Relaxed structures from a DFT study of Al(CH3CH(CH2)CH3)(Me-amd) adsorbed on Al/Ni-terminated NiAl(110)

They can include metastable forms and reference structures, such as a clean host or a free molecule. Learned potentials proposed many of the starting structures, and made any amorphous part.

A slab (Al57C8H18N2Ni56), relaxed in rev-vdW-DF2 with the first 56 atoms held:
141
Lattice="14.112 0 0 -4.704 11.6418 0 0 0 25" pbc="T T F"
Ni 0 0 6
Ni 7.056 0 6
Al 4.704 0.832 6
Al 11.76 0.832 6
Ni 2.352 1.663 6
Ni 9.408 1.663 6
Al 0 2.495 6
Al 7.056 2.495 6
Ni 4.704 3.326 6
Ni 11.76 3.326 6
Al 2.352 4.158 6
Al 9.408 4.158 6
Ni 0 4.989 6
Ni 7.056 4.989 6
Al -2.352 5.821 6
Al 4.704 5.821 6
Ni 2.352 6.652 6
Ni 9.408 6.652 6
Al 0 7.484 6
Al 7.056 7.484 6
Ni -2.352 8.316 6
Ni 4.704 8.316 6
Al 2.352 9.147 6
Al 9.408 9.147 6
Ni 0 9.979 6
Ni 7.056 9.979 6
Al -2.352 10.81 6
Al 4.704 10.81 6
Ni 3.528 0 8.037
Ni 10.584 0 8.037
Al 1.176 0.832 8.037
Al 8.232 0.832 8.037
Ni 5.88 1.663 8.037
Ni 12.936 1.663 8.037
Al 3.528 2.495 8.037
Al 10.584 2.495 8.037
Ni 1.176 3.326 8.037
Ni 8.232 3.326 8.037
Al -1.176 4.158 8.037
Al 5.88 4.158 8.037
Ni 3.528 4.989 8.037
Ni 10.584 4.989 8.037
Al 1.176 5.821 8.037
Al 8.232 5.821 8.037
Ni -1.176 6.652 8.037
Ni 5.88 6.652 8.037
Al 3.528 7.484 8.037
Al 10.584 7.484 8.037
Ni 1.176 8.316 8.037
Ni 8.232 8.316 8.037
Al -1.176 9.147 8.037
Al 5.88 9.147 8.037
Ni -3.528 9.979 8.037
Ni 3.528 9.979 8.037
Al 1.176 10.81 8.037
Al 8.232 10.81 8.037
Ni 0 0.001 10.044
Ni 7.056 0 10.045
Ni 2.347 1.662 10.041
Ni 9.406 1.662 10.043
Ni 4.708 3.329 10.038
Ni 11.754 3.328 10.039
Ni 7.056 4.992 10.046
Ni 9.402 6.647 10.044
Ni 4.706 8.317 10.037
Ni 0.009 9.982 10.038
Ni 7.057 9.98 10.044
Al 4.703 0.833 10.076
Al 11.759 0.832 10.076
Al -0.006 2.497 10.061
Al 7.056 2.495 10.077
Al 2.353 4.156 10.07
Al 9.402 4.155 10.073
Ni 0.013 5.017 10.076
Al 4.705 5.824 10.066
Al 11.752 5.814 10.058
Ni 2.333 6.641 10.072
Al 0.005 7.49 10.061
Al 7.056 7.486 10.074
Ni -2.345 8.3 10.053
Al 2.357 9.148 10.069
Al 9.408 9.148 10.072
Al -2.351 10.809 10.072
Al 4.705 10.811 10.076
Ni 3.527 0.001 12.003
Ni 10.584 0.001 12.003
Ni 5.879 1.662 12.001
Ni 12.94 1.672 12.001
Ni 1.175 3.321 11.976
Ni 8.229 3.326 12.006
Ni 3.527 4.986 11.984
Ni 10.571 4.986 11.996
Ni -1.185 6.679 12.008
Ni 5.881 6.651 11.995
Ni 1.176 8.311 11.985
Ni 8.233 8.32 12
Ni -3.53 9.984 11.996
Ni 3.528 9.982 12.001
Al -1.176 4.167 12.137
Al 1.176 0.835 12.2
Al 8.232 0.832 12.199
Al 3.526 2.497 12.19
Al 10.583 2.494 12.188
Al 5.876 4.157 12.196
Al 8.227 5.823 12.202
Al 3.537 7.488 12.153
Al 10.578 7.485 12.168
Al 5.88 9.147 12.199
Al -1.175 9.16 12.162
Al 1.175 10.807 12.199
Al 8.231 10.815 12.199
Al 1.19 5.798 12.422
Al -0.848 6.7 14.334
N 0.997 5.923 14.616
H -3.042 8.893 14.691
H 2.426 7.442 14.816
N -0.884 4.873 15.125
H 3.089 5.81 15.08
H 12.615 2.836 15.223
H 2.107 3.508 15.19
H 11.316 4.051 15.202
C 0.425 4.807 15.205
C 2.211 6.455 15.253
H 10.475 6.554 15.328
H -0.648 8.936 15.522
C 12.323 3.834 15.586
C -1.316 8.069 15.692
C -2.779 8.536 15.71
C 1.229 3.716 15.821
H 0.64 2.798 15.934
H 9.333 7.709 16.043
C 10.386 7.384 16.052
H 2.059 6.587 16.337
H -2.349 10.569 16.371
H -4.041 10.068 16.625
H 12.28 3.82 16.687
H -1.046 7.664 16.689
C -2.995 9.723 16.653
H 1.592 4.022 16.816
H 10.611 6.979 17.054
H -2.755 9.444 17.693

A slab (Al57C8H18N2Ni56), relaxed in rev-vdW-DF2 with the first 56 atoms held:
141
Lattice="14.112 0 0 -4.704 11.6418 0 0 0 25" pbc="T T F"
Ni 0 0 6
Ni 7.056 0 6
Al 4.704 0.832 6
Al 11.76 0.832 6
Ni 2.352 1.663 6
Ni 9.408 1.663 6
Al 0 2.495 6
Al 7.056 2.495 6
Ni 4.704 3.326 6
Ni 11.76 3.326 6
Al 2.352 4.158 6
Al 9.408 4.158 6
Ni 0 4.989 6
Ni 7.056 4.989 6
Al -2.352 5.821 6
Al 4.704 5.821 6
Ni 2.352 6.652 6
Ni 9.408 6.652 6
Al 0 7.484 6
Al 7.056 7.484 6
Ni -2.352 8.316 6
Ni 4.704 8.316 6
Al 2.352 9.147 6
Al 9.408 9.147 6
Ni 0 9.979 6
Ni 7.056 9.979 6
Al -2.352 10.81 6
Al 4.704 10.81 6
Ni 3.528 0 8.037
Ni 10.584 0 8.037
Al 1.176 0.832 8.037
Al 8.232 0.832 8.037
Ni 5.88 1.663 8.037
Ni 12.936 1.663 8.037
Al 3.528 2.495 8.037
Al 10.584 2.495 8.037
Ni 1.176 3.326 8.037
Ni 8.232 3.326 8.037
Al -1.176 4.158 8.037
Al 5.88 4.158 8.037
Ni 3.528 4.989 8.037
Ni 10.584 4.989 8.037
Al 1.176 5.821 8.037
Al 8.232 5.821 8.037
Ni -1.176 6.652 8.037
Ni 5.88 6.652 8.037
Al 3.528 7.484 8.037
Al 10.584 7.484 8.037
Ni 1.176 8.316 8.037
Ni 8.232 8.316 8.037
Al -1.176 9.147 8.037
Al 5.88 9.147 8.037
Ni -3.528 9.979 8.037
Ni 3.528 9.979 8.037
Al 1.176 10.81 8.037
Al 8.232 10.81 8.037
Ni 0 0.001 10.045
Ni 7.056 0.001 10.043
Ni 2.349 1.663 10.043
Ni 9.403 1.663 10.04
Ni 4.697 3.327 10.04
Ni 11.763 3.329 10.038
Ni -0.001 4.992 10.046
Ni 2.345 6.648 10.044
Ni -2.351 8.317 10.037
Ni 0.001 9.98 10.044
Ni 7.063 9.982 10.039
Al 4.703 0.832 10.075
Al 11.759 0.833 10.077
Al 0 2.496 10.077
Al 7.051 2.497 10.061
Al 2.346 4.156 10.075
Al 9.409 4.158 10.069
Ni 7.068 5.016 10.075
Al -2.353 5.824 10.068
Al 4.694 5.812 10.054
Ni 9.389 6.643 10.071
Al -0.001 7.486 10.073
Al 7.06 7.49 10.064
Ni 4.712 8.299 10.053
Al 2.352 9.149 10.072
Al 9.413 9.149 10.068
Al -2.351 10.812 10.075
Al 4.706 10.809 10.071
Ni 3.528 0.002 12.002
Ni 10.581 0 12.003
Ni 5.882 1.67 11.998
Ni 12.935 1.663 12.001
Ni 1.172 3.327 12.007
Ni 8.233 3.325 11.973
Ni 3.517 4.992 11.998
Ni 10.578 4.988 11.988
Ni -1.176 6.652 11.996
Ni 5.86 6.67 12.004
Ni 1.173 8.32 11.998
Ni 8.234 8.315 11.983
Ni -3.528 9.983 12
Ni 3.527 9.988 11.994
Al 5.881 4.163 12.136
Al 1.175 0.834 12.199
Al 8.231 0.838 12.199
Al 3.525 2.497 12.187
Al 10.582 2.498 12.19
Al -1.182 4.159 12.197
Al 1.17 5.824 12.202
Al 3.519 7.491 12.165
Al 10.592 7.488 12.156
Al -1.178 9.149 12.199
Al 5.882 9.156 12.169
Al 1.175 10.815 12.198
Al 8.231 10.809 12.198
Al 8.239 5.806 12.423
Al 6.119 6.578 14.332
N 8.012 5.927 14.622
H 3.756 8.572 14.684
H 9.336 7.538 14.81
H 5.7 2.676 15.14
N 6.204 4.744 15.106
H 10.101 5.957 15.107
C 7.513 4.776 15.207
H 9.303 3.626 15.255
H 4.342 3.818 15.263
H 3.344 6.186 15.274
C 9.181 6.547 15.262
C 5.381 3.639 15.572
H 6.12 8.806 15.557
C 5.528 7.883 15.705
C 4.03 8.222 15.704
C 8.382 3.749 15.846
H 7.87 2.781 15.921
C 3.179 6.99 16.014
H 2.104 7.228 15.997
H 9.011 6.684 16.343
H 4.271 10.277 16.395
H 2.624 9.628 16.614
H 5.41 3.57 16.672
H 5.816 7.489 16.702
C 3.696 9.375 16.656
H 8.671 4.069 16.861
H 3.425 6.587 17.011
H 3.943 9.105 17.697

A slab (Al57C8H18N2Ni56), relaxed in rev-vdW-DF2 with the first 56 atoms held:
141
Lattice="14.112 0 0 -4.704 11.6418 0 0 0 25" pbc="T T F"
Ni 0 0 6
Ni 7.056 0 6
Al 4.704 0.832 6
Al 11.76 0.832 6
Ni 2.352 1.663 6
Ni 9.408 1.663 6
Al 0 2.495 6
Al 7.056 2.495 6
Ni 4.704 3.326 6
Ni 11.76 3.326 6
Al 2.352 4.158 6
Al 9.408 4.158 6
Ni 0 4.989 6
Ni 7.056 4.989 6
Al -2.352 5.821 6
Al 4.704 5.821 6
Ni 2.352 6.652 6
Ni 9.408 6.652 6
Al 0 7.484 6
Al 7.056 7.484 6
Ni -2.352 8.316 6
Ni 4.704 8.316 6
Al 2.352 9.147 6
Al 9.408 9.147 6
Ni 0 9.979 6
Ni 7.056 9.979 6
Al -2.352 10.81 6
Al 4.704 10.81 6
Ni 3.528 0 8.037
Ni 10.584 0 8.037
Al 1.176 0.832 8.037
Al 8.232 0.832 8.037
Ni 5.88 1.663 8.037
Ni 12.936 1.663 8.037
Al 3.528 2.495 8.037
Al 10.584 2.495 8.037
Ni 1.176 3.326 8.037
Ni 8.232 3.326 8.037
Al -1.176 4.158 8.037
Al 5.88 4.158 8.037
Ni 3.528 4.989 8.037
Ni 10.584 4.989 8.037
Al 1.176 5.821 8.037
Al 8.232 5.821 8.037
Ni -1.176 6.652 8.037
Ni 5.88 6.652 8.037
Al 3.528 7.484 8.037
Al 10.584 7.484 8.037
Ni 1.176 8.316 8.037
Ni 8.232 8.316 8.037
Al -1.176 9.147 8.037
Al 5.88 9.147 8.037
Ni -3.528 9.979 8.037
Ni 3.528 9.979 8.037
Al 1.176 10.81 8.037
Al 8.232 10.81 8.037
Ni 7.055 0.003 10.046
Ni 2.359 1.66 10.025
Ni 9.401 1.672 10.043
Ni 4.714 3.33 10.032
Al 11.753 5.815 10.042
Ni -2.347 8.312 10.033
Ni 4.7 8.32 10.037
Ni 0.005 9.982 10.043
Ni 7.048 9.976 10.044
Ni 9.404 11.638 10.04
Al 4.706 0.833 10.076
Al 11.746 0.829 10.054
Al -0.003 2.489 10.055
Al 7.056 2.496 10.076
Ni 11.767 3.342 10.065
Al 2.359 4.165 10.051
Al 9.412 4.162 10.093
Ni 7.059 4.988 10.055
Al 4.706 5.828 10.065
Ni 2.329 6.643 10.075
Ni 9.403 6.638 10.05
Al 0.006 7.494 10.061
Al 7.051 7.482 10.067
Al 2.354 9.151 10.066
Al 9.399 9.152 10.067
Al -2.349 10.813 10.068
Al 4.7 10.816 10.075
Ni 0.002 5.005 10.155
Ni 1.214 3.311 11.93
Ni 3.525 -0.001 11.999
Ni 10.582 0.011 11.998
Ni 12.923 1.621 11.963
Ni 5.876 1.664 12.001
Ni 8.211 3.327 12.009
Ni 3.514 5.001 11.969
Ni -1.236 6.692 11.968
Ni 5.879 6.657 11.997
Ni 1.172 8.324 11.984
Ni 8.197 8.323 11.992
Ni -3.53 10.014 11.987
Ni 3.522 9.989 11.999
Ni 10.646 5.052 12.06
Al 10.533 7.554 12.116
Al 1.175 0.848 12.191
Al 8.231 0.837 12.202
Al 3.536 2.498 12.19
Al 10.575 2.514 12.158
Al 5.864 4.165 12.197
Al 8.24 5.825 12.207
Al 3.522 7.493 12.161
Al -1.187 9.152 12.194
Al 5.861 9.154 12.2
Al 1.171 10.813 12.199
Al 8.224 10.803 12.196
Al -1.133 4.065 12.275
Al 1.103 5.843 12.453
Al -2.149 5.923 14.014
N 1.05 5.461 14.433
N -0.988 4.32 14.487
H 11.288 3.347 14.803
H 2.48 6.942 14.788
C 0.26 4.578 15.014
H 3.1 5.295 15.038
H 12.691 2.295 15.06
C 12.311 3.318 15.21
C 2.22 5.946 15.177
H -0.257 7.884 15.246
H 10.745 7.541 15.549
C 11.379 6.657 15.758
H 0.535 2.712 15.996
H -1.352 9.07 15.984
C 0.72 3.777 16.201
H 10.702 5.913 16.222
H 1.999 6.056 16.248
C -0.744 8.173 16.192
H 12.251 3.544 16.285
H 1.79 3.905 16.383
C -1.624 7.051 16.75
H -0.976 6.168 16.923
H 0.044 8.461 16.905
H 0.172 4.032 17.12
H -2.86 8.337 17.995
C -2.211 7.454 18.108
H 11.292 6.643 18.536
H -1.419 7.706 18.832

A slab (Al57C8H18N2Ni56), relaxed in rev-vdW-DF2 with the first 56 atoms held:
141
Lattice="14.112 0 0 -4.704 11.6418 0 0 0 25" pbc="T T F"
Ni 0 0 6
Ni 7.056 0 6
Al 4.704 0.832 6
Al 11.76 0.832 6
Ni 2.352 1.663 6
Ni 9.408 1.663 6
Al 0 2.495 6
Al 7.056 2.495 6
Ni 4.704 3.326 6
Ni 11.76 3.326 6
Al 2.352 4.158 6
Al 9.408 4.158 6
Ni 0 4.989 6
Ni 7.056 4.989 6
Al -2.352 5.821 6
Al 4.704 5.821 6
Ni 2.352 6.652 6
Ni 9.408 6.652 6
Al 0 7.484 6
Al 7.056 7.484 6
Ni -2.352 8.316 6
Ni 4.704 8.316 6
Al 2.352 9.147 6
Al 9.408 9.147 6
Ni 0 9.979 6
Ni 7.056 9.979 6
Al -2.352 10.81 6
Al 4.704 10.81 6
Ni 3.528 0 8.037
Ni 10.584 0 8.037
Al 1.176 0.832 8.037
Al 8.232 0.832 8.037
Ni 5.88 1.663 8.037
Ni 12.936 1.663 8.037
Al 3.528 2.495 8.037
Al 10.584 2.495 8.037
Ni 1.176 3.326 8.037
Ni 8.232 3.326 8.037
Al -1.176 4.158 8.037
Al 5.88 4.158 8.037
Ni 3.528 4.989 8.037
Ni 10.584 4.989 8.037
Al 1.176 5.821 8.037
Al 8.232 5.821 8.037
Ni -1.176 6.652 8.037
Ni 5.88 6.652 8.037
Al 3.528 7.484 8.037
Al 10.584 7.484 8.037
Ni 1.176 8.316 8.037
Ni 8.232 8.316 8.037
Al -1.176 9.147 8.037
Al 5.88 9.147 8.037
Ni -3.528 9.979 8.037
Ni 3.528 9.979 8.037
Al 1.176 10.81 8.037
Al 8.232 10.81 8.037
Ni 0.002 0 10.044
Ni 7.05 0 10.047
Ni 2.351 1.661 10.043
Ni 4.702 3.321 10.04
Ni 11.766 3.331 10.039
Ni 0.001 4.99 10.045
Ni 2.351 6.65 10.044
Ni -2.349 8.316 10.036
Ni 4.702 8.313 10.039
Ni 0.002 9.978 10.045
Ni 7.057 9.983 10.037
Al 4.7 0.828 10.075
Al 11.758 0.832 10.071
Ni 9.391 1.676 10.056
Al 0.003 2.495 10.073
Al 7.047 2.491 10.061
Al 2.351 4.157 10.075
Al 9.415 4.161 10.062
Ni 7.085 4.993 10.075
Al -2.349 5.825 10.07
Al 4.704 5.818 10.059
Ni 9.393 6.638 10.072
Al 0.002 7.484 10.075
Al 7.058 7.486 10.068
Al 2.352 9.147 10.077
Al 9.411 9.146 10.068
Al -2.35 10.81 10.075
Al 4.701 10.81 10.07
Ni 5.875 1.656 12
Ni 12.94 1.662 11.994
Ni 1.176 3.324 12.001
Ni 8.25 3.313 12.014
Ni 3.535 4.991 11.996
Ni 10.582 4.986 11.987
Ni -1.171 6.65 12.001
Ni 5.876 6.656 11.97
Ni 1.178 8.314 12.002
Ni 8.23 8.313 11.987
Ni -3.529 9.98 11.998
Ni 3.531 9.98 12.004
Ni -1.177 11.639 12.005
Ni 5.879 11.633 11.991
Al 5.885 4.159 12.137
Al 1.176 0.831 12.2
Al 8.233 0.824 12.184
Al 3.526 2.494 12.187
Al 10.591 2.488 12.163
Al -1.174 4.158 12.193
Al 1.18 5.818 12.199
Al 3.531 7.483 12.194
Al 10.592 7.488 12.155
Al -1.177 9.145 12.199
Al 5.883 9.144 12.191
Al 1.175 10.807 12.202
Al 8.23 10.807 12.195
Al 8.217 5.837 12.418
Al 8.21 3.6 14.346
H 10.747 1.813 14.63
N 8.224 5.61 14.631
H 10.157 6.4 14.81
H 11.146 4.223 15.133
N 6.501 4.296 15.088
H 4.38 4.48 15.103
H 8.874 7.599 15.096
C 6.964 5.522 15.195
H 6.431 7.58 15.201
H 5.03 2.832 15.254
C 9.165 6.548 15.261
C 5.188 3.877 15.55
C 10.542 2.187 15.66
H 8.466 1.554 15.788
C 9.044 2.499 15.77
H 12.465 3.22 15.769
C 6.27 6.682 15.818
C 11.391 3.44 15.871
H 5.193 6.499 15.915
H 9.248 6.353 16.343
H 10.398 0.145 16.414
H 12.043 0.828 16.482
C 10.974 1.063 16.606
H 5.122 3.943 16.648
H 8.839 2.994 16.741
H 6.683 6.884 16.821
H 11.221 3.858 16.878
H 10.808 1.355 17.657
